Relaxed surfaces of ScAs (P-6m2)

Miller indices refer to the conventional cell with roughly a = 3.8 Å, c = 3.4 Å. A slab's termination, or an adsorbate's site, needn't be the most stable one. Unless it was free, the lattice is the bulk crystal's, which may come from another functional.

A (30-31) slab (15 As and 15 Sc atoms), relaxed in r2SCAN with the first 12 atoms held:
30
Lattice="3.7858 0 0 1.8929 10.8344 0 0 0 30.0034" pbc="T T F"
As 3.786 0.318 12.137
Sc 1.893 5.569 12.658
As 3.786 3.598 13.179
Sc 1.893 8.85 13.7
As 3.786 6.879 14.221
Sc 3.786 1.297 14.741
As 3.786 10.16 15.262
Sc 3.786 4.577 15.783
As 1.893 2.606 16.304
Sc 3.786 7.858 16.825
As 1.893 5.887 17.345
Sc 1.893 0.304 17.866
As 3.786 6.688 7.368
Sc 1.893 8.343 8.079
As 3.786 10.375 8.5
Sc 3.786 1.284 9.259
As 1.893 3.34 9.536
Sc 3.786 5.412 9.516
As 1.893 7.37 10.723
Sc 3.786 9.397 10.947
Sc 1.893 2.238 11.935
As 1.893 9.466 17.438
Sc 1.893 3.59 18.955
As 3.786 1.624 19.361
Sc 1.893 6.748 19.902
As 3.786 8.719 19.967
As 3.786 4.912 20.621
Sc 1.893 10.364 21.05
Sc 3.786 2.55 21.89
As 1.893 0.884 22.525

A (11-22) slab (12 As and 12 Sc atoms), relaxed in r2SCAN:
24
Lattice="5.1167 0 0 0 6.5571 0 0 0 28.9074" pbc="T T F"
As 2.817 0.946 7.38
Sc 0.278 0.203 7.653
As 0.966 4.36 8.578
Sc 3.577 3.23 8.713
Sc 2.4 6.524 9.994
As 4.915 1.135 10.093
Sc 0.875 3.327 11.211
As 3.419 4.345 11.232
Sc 4.662 0.004 12.584
As 2.107 1.078 12.554
Sc 3.203 3.267 13.794
As 0.64 4.365 13.785
As 4.421 1.086 15.122
Sc 1.858 6.546 15.113
Sc 0.399 3.283 16.324
As 2.954 4.356 16.354
Sc 4.186 0.049 17.696
As 1.642 1.067 17.675
As 0.146 4.414 18.814
Sc 2.661 3.246 18.913
Sc 1.484 6.509 20.195
As 4.095 1.082 20.329
Sc 4.783 3.481 21.255
As 2.244 4.224 21.528

A (21-30) slab (26 As and 26 Sc atoms), relaxed in r2SCAN with the first 24 atoms held:
52
Lattice="6.8843 0 0 0 10.0162 0 0 0 31.0093" pbc="T T F"
Sc 0 4.293 11.994
Sc 3.442 4.293 11.994
As 1.721 2.146 12.407
As 5.163 2.146 12.407
Sc 0 7.87 13.233
Sc 3.442 7.87 13.233
As 1.721 5.724 13.646
As 5.163 5.724 13.646
Sc 0 1.431 14.472
Sc 3.442 1.431 14.472
As 1.721 9.301 14.885
As 5.163 9.301 14.885
Sc 0 5.008 15.711
Sc 3.442 5.008 15.711
As 1.721 2.862 16.124
As 5.163 2.862 16.124
Sc 0 8.585 16.95
Sc 3.442 8.585 16.95
As 1.721 6.439 17.363
As 5.163 6.439 17.363
Sc 0 2.146 18.19
Sc 3.442 2.146 18.19
As 1.721 0 18.603
As 5.163 0 18.603
As 1.721 5.782 7.813
Sc 0.022 3.573 8.46
Sc 3.42 3.573 8.46
As 5.163 1.641 8.66
As 1.721 1.667 8.787
Sc 0.039 7.115 9.674
Sc 3.403 7.115 9.674
As 5.163 5.106 9.851
As 1.721 5.104 10.186
Sc 3.457 0.802 10.636
Sc 6.869 0.802 10.636
As 5.163 8.626 11.037
As 1.721 8.622 11.113
Sc 3.521 5.917 19.357
Sc 6.806 5.917 19.357
As 5.163 3.783 19.686
As 1.721 2.033 20.554
As 5.163 7.571 20.884
Sc 3.455 9.824 20.857
Sc 6.872 9.824 20.857
As 1.721 5.294 21.351
Sc 3.626 3.286 21.903
Sc 6.701 3.286 21.903
As 5.163 1.187 22.38
Sc 3.451 6.758 22.729
Sc 6.876 6.758 22.729
As 1.721 8.756 22.677
As 5.163 4.91 23.525

A (20-21) slab (11 As and 11 Sc atoms), relaxed in r2SCAN with the first 10 atoms held:
22
Lattice="3.7858 0 0 1.8929 7.6251 0 0 0 29.9468" pbc="T T F"
Sc 1.893 1.698 11.89
As 1.893 7.299 12.137
Sc 1.893 4.806 13.37
As 3.786 2.782 13.617
Sc 3.786 0.288 14.85
As 3.786 5.89 15.097
Sc 3.786 3.396 16.33
As 1.893 1.372 16.577
Sc 3.786 6.504 17.81
As 1.893 4.48 18.057
As 3.786 5.353 7.694
Sc 1.893 7.155 7.732
As 1.893 1.093 8.917
Sc 3.786 3.106 9.064
Sc 3.786 6.181 10.448
As 1.893 4.15 10.717
Sc 1.893 2.037 19.321
As 1.893 7.598 19.388
Sc 1.893 5.049 20.961
As 3.786 3.049 21.088
Sc 3.786 0.523 21.982
As 3.786 6.45 22.39
